Relaxed surfaces of SbSc4S3 (R-3m)

Miller indices refer to the conventional cell with roughly a = 3.8 Å, c = 37.6 Å. A slab's termination, or an adsorbate's site, needn't be the most stable one. Unless it was free, the lattice is the bulk crystal's, which may come from another functional.

A (01-18) slab (12 S, 4 Sb and 16 Sc atoms), relaxed in r2SCAN+rVV10:
32
Lattice="3.7683 0 0 0 15.2232 0 0 0 23.2939" pbc="T T F"
Sb 1.884 5.967 7.208
S 1.884 1.884 7.48
Sc 0 3.773 7.595
S 1.884 9.887 7.637
S 1.884 13.47 7.626
Sc 0 8.065 7.809
Sc 0 0.062 7.92
Sc 0 11.677 7.966
Sc 1.884 1.802 10.144
Sb 0 4.005 10.318
Sc 1.884 6.171 10.299
S 0 7.972 10.316
Sc 1.884 9.804 10.312
Sc 1.884 13.501 10.338
S 0 0.055 10.409
S 0 11.647 10.418
S 1.884 6.138 12.885
S 1.884 9.769 12.876
Sc 0 0.023 12.994
Sb 1.884 2.189 12.976
Sc 0 7.916 12.956
Sc 0 11.613 12.982
S 1.884 13.444 12.978
Sc 0 4.392 13.15
Sc 1.884 9.739 15.328
Sc 1.884 6.132 15.374
Sc 1.884 13.351 15.485
Sc 1.884 2.421 15.699
S 0 7.947 15.668
S 0 11.53 15.657
S 0 4.309 15.814
Sb 0 0.227 16.086

A (0 1 -1 11) slab (30 S, 10 Sb and 40 Sc atoms), relaxed in r2SCAN+rVV10 with the first 30 atoms held:
80
Lattice="7.5366 0 0 1.8842 17.2973 0 0 0 26.6828" pbc="T T F"
Sb 3.768 12.018 11.443
Sb 7.537 12.018 11.443
Sc 1.884 14.126 11.956
Sc 5.652 14.126 11.956
S 3.768 15.915 12.163
S 7.537 15.915 12.163
Sc 3.768 0.421 12.384
Sc 7.537 0.421 12.384
S 1.884 2.241 12.622
S 5.652 2.241 12.622
Sc 3.768 4.061 12.859
Sc 7.537 4.061 12.859
S 1.884 5.865 13.08
S 5.652 5.865 13.08
Sc 3.768 7.653 13.287
Sc 7.537 7.653 13.287
Sb 1.884 9.761 13.8
Sb 5.652 9.761 13.8
Sc 3.768 11.869 14.313
Sc 7.537 11.869 14.313
S 1.884 13.657 14.52
S 5.652 13.657 14.52
Sc 3.768 15.46 14.741
Sc 7.537 15.46 14.741
S 1.884 17.281 14.978
S 5.652 17.281 14.978
Sc 1.884 1.804 15.216
Sc 5.652 1.804 15.216
S 3.768 3.607 15.437
S 7.537 3.607 15.437
S 5.652 3.277 7.459
S 1.884 6.703 7.781
Sc 3.856 4.983 7.935
Sc 7.45 4.982 7.935
S 5.653 6.784 7.866
S 1.885 10.378 8.279
S 5.651 10.356 8.302
Sc 3.736 8.493 8.359
Sc 7.569 8.493 8.359
Sc 3.77 12.202 8.716
Sc 7.535 12.194 8.714
Sb 1.88 14.394 8.775
Sb 5.657 14.395 8.767
Sc 3.768 16.334 9.671
Sc 7.537 16.356 9.676
S 3.755 0.853 9.763
S 7.55 0.853 9.763
Sc 5.652 2.65 9.938
Sc 1.885 2.647 10.12
S 3.77 4.476 10.342
S 7.535 4.475 10.342
Sc 1.883 6.341 10.458
Sc 5.654 6.327 10.5
S 3.767 8.107 10.799
S 7.538 8.108 10.799
Sc 1.884 9.873 10.916
Sc 5.653 9.878 10.927
Sc 5.652 5.328 15.813
Sc 1.885 5.352 15.828
Sb 3.794 7.502 16.158
Sb 7.511 7.502 16.158
Sc 5.652 9.693 16.576
Sc 1.884 9.593 16.824
Sc 1.886 13.279 16.936
Sc 5.651 13.291 16.93
S 3.772 11.453 16.969
S 7.533 11.454 16.966
Sc 1.888 16.846 17.37
Sc 5.649 16.845 17.369
S 3.767 15.033 17.456
S 7.538 15.032 17.453
S 5.652 1.239 17.88
S 1.884 1.263 17.857
Sc 3.811 3.04 17.9
Sc 7.494 3.041 17.901
Sb 1.884 4.843 18.904
Sb 5.652 4.992 18.906
Sc 3.628 6.997 18.856
Sc 7.677 6.996 18.856
S 1.883 8.746 19.265

A (0 1 -1 11) slab (30 S, 10 Sb and 40 Sc atoms), relaxed in r2SCAN+rVV10:
80
Lattice="3.7683 0 0 0 34.5945 0 0 0 26.6828" pbc="T T F"
S 0 13.624 7.516
S 1.884 34.462 7.835
Sc 1.884 15.215 7.907
S 0 17.185 7.872
Sc 0 32.697 7.978
Sc 0 1.697 8.235
Sb 1.884 3.906 8.233
Sc 1.884 19.031 8.246
Sb 0 21.225 8.222
Sc 0 5.854 9.158
Sc 1.884 23.174 9.163
S 1.884 7.682 9.266
S 0 24.995 9.26
Sc 0 9.408 9.836
S 1.884 11.193 9.842
Sc 1.884 26.715 9.848
S 0 28.515 9.799
Sc 0 13.044 10.009
Sc 1.884 30.338 10.145
S 1.884 14.859 10.359
S 0 32.121 10.376
Sc 0 16.675 10.498
Sc 1.884 33.908 10.47
Sb 0 1.475 10.968
Sb 1.884 18.808 10.973
Sc 1.884 3.608 11.323
Sc 0 20.941 11.326
S 0 5.373 11.624
S 1.884 22.692 11.624
Sc 1.884 7.17 11.901
Sc 0 24.482 11.896
S 0 8.987 12.25
S 1.884 26.3 12.255
Sc 1.884 10.808 12.5
Sc 0 28.122 12.489
S 0 12.604 12.702
S 1.884 29.91 12.714
Sc 1.884 14.4 12.872
Sc 0 31.71 12.87
Sb 0 16.534 13.341
Sb 1.884 33.831 13.341
Sc 0 1.357 13.813
Sc 1.884 18.667 13.811
S 1.884 3.157 13.969
S 0 20.463 13.981
Sc 0 4.946 14.194
Sc 1.884 22.259 14.182
S 1.884 6.767 14.428
S 0 24.081 14.432
Sc 0 8.585 14.787
Sc 1.884 25.898 14.782
S 1.884 10.376 15.059
S 0 27.694 15.059
Sc 0 12.127 15.357
Sc 1.884 29.459 15.36
Sb 1.884 14.259 15.71
Sb 0 31.592 15.715
Sc 0 16.392 16.184
Sc 1.884 33.754 16.213
S 0 0.946 16.307
S 1.884 18.208 16.324
Sc 1.884 2.73 16.538
Sc 0 20.023 16.674
Sc 1.884 6.352 16.835
S 1.884 21.875 16.841
Sc 0 23.659 16.847
S 0 4.552 16.884
S 0 8.072 17.422
S 1.884 25.386 17.416
Sc 1.884 9.894 17.52
Sc 0 27.213 17.525
Sc 1.884 14.036 18.436
Sb 1.884 29.162 18.45
Sc 0 31.371 18.448
Sb 0 11.842 18.461
Sc 0 0.371 18.704
S 0 15.882 18.811
Sc 1.884 17.853 18.776
S 1.884 33.2 18.848
S 0 19.444 19.167

A (0 1 -1 11) slab (15 S, 5 Sb and 20 Sc atoms), relaxed in r2SCAN+rVV10 with the first 16 atoms held:
40
Lattice="3.7683 0 0 1.8842 17.2973 0 0 0 26.4617" pbc="T T F"
Sb 3.768 10.524 11.222
Sc 1.884 12.632 11.735
S 3.768 14.421 11.942
Sc 1.884 16.224 12.163
S 1.884 0.747 12.401
Sc 3.768 2.567 12.638
S 1.884 4.371 12.859
Sc 3.768 6.159 13.066
Sb 1.884 8.267 13.579
Sc 3.768 10.375 14.092
S 1.884 12.163 14.299
Sc 3.768 13.966 14.52
S 1.884 15.787 14.757
Sc 1.884 0.31 14.995
S 3.768 2.113 15.216
Sc 1.884 3.901 15.422
S 1.884 5.25 7.611
Sc 3.768 3.543 7.766
Sc 3.768 7.012 8.132
S 1.884 8.883 8.068
Sc 3.768 10.709 8.493
Sb 1.884 12.908 8.55
Sc 3.768 14.853 9.456
S 1.884 16.673 9.526
Sc 1.884 1.185 9.871
S 3.768 2.986 10.138
Sc 1.884 4.823 10.274
S 3.768 6.615 10.575
Sc 1.884 8.382 10.7
Sb 3.768 6.014 15.9
Sc 1.884 8.147 16.572
S 3.768 9.989 16.722
Sc 1.884 11.823 16.721
Sc 1.884 15.357 17.145
S 3.768 13.558 17.236
S 3.768 17.09 17.638
Sc 3.768 1.602 17.687
Sb 1.884 3.516 18.57
Sc 3.768 5.733 18.656
S 1.884 7.373 18.957

A (01-15) slab (24 S, 8 Sb and 32 Sc atoms), relaxed in r2SCAN+rVV10:
64
Lattice="7.5366 0 0 1.8842 13.6233 0 0 0 26.8683" pbc="T T F"
S 5.652 3.348 7.563
S 1.883 0.006 8.131
Sc 3.852 1.728 8.188
Sc 7.453 1.729 8.188
S 7.538 13.552 8.274
Sb 3.773 9.69 8.522
Sb 7.533 9.722 8.537
Sc 1.922 11.858 8.739
Sc 5.615 11.864 8.738
Sc 5.658 7.646 9.297
Sc 1.879 7.671 9.31
S 3.746 5.825 9.615
S 7.558 5.823 9.608
Sc 5.65 4.032 10.041
Sc 1.886 4.027 10.194
S 3.778 2.26 10.592
S 7.526 2.261 10.592
Sc 1.885 0.453 10.775
Sc 5.652 0.456 10.859
S 1.887 12.288 11.226
S 5.65 12.287 11.226
Sc 3.769 10.517 11.511
Sc 7.537 10.525 11.529
Sb 1.883 8.408 11.949
Sb 5.655 8.408 11.933
Sc 3.774 6.241 12.23
Sc 7.531 6.23 12.222
S 1.886 4.532 12.717
S 5.651 4.532 12.697
Sc 3.775 2.773 13.093
Sc 7.53 2.773 13.093
S 1.884 0.949 13.404
S 5.653 0.948 13.464
Sc 1.89 12.748 13.775
Sc 5.646 12.748 13.776
S 3.77 10.989 14.171
S 7.535 10.988 14.151
Sc 1.89 9.29 14.646
Sc 5.647 9.28 14.638
Sb 3.766 7.113 14.935
Sb 7.538 7.113 14.92
Sc 1.884 4.995 15.34
Sc 5.652 5.003 15.358
S 3.771 3.233 15.642
S 7.533 3.233 15.643
Sc 1.885 1.441 16.009
Sc 5.652 1.444 16.093
S 1.894 13.259 16.276
S 5.643 13.26 16.276
Sc 7.535 11.493 16.675
Sc 3.771 11.488 16.828
S 1.863 9.697 17.26
S 5.675 9.695 17.253
Sc 7.542 7.849 17.559
Sc 3.763 7.874 17.571
Sc 3.806 3.656 18.13
Sc 7.499 3.662 18.13
Sb 1.888 5.798 18.331
Sb 5.648 5.83 18.346
S 1.883 1.968 18.595
Sc 0.083 0.168 18.68
Sc 3.685 0.169 18.68
S 5.653 1.891 18.737
S 3.769 12.172 19.305
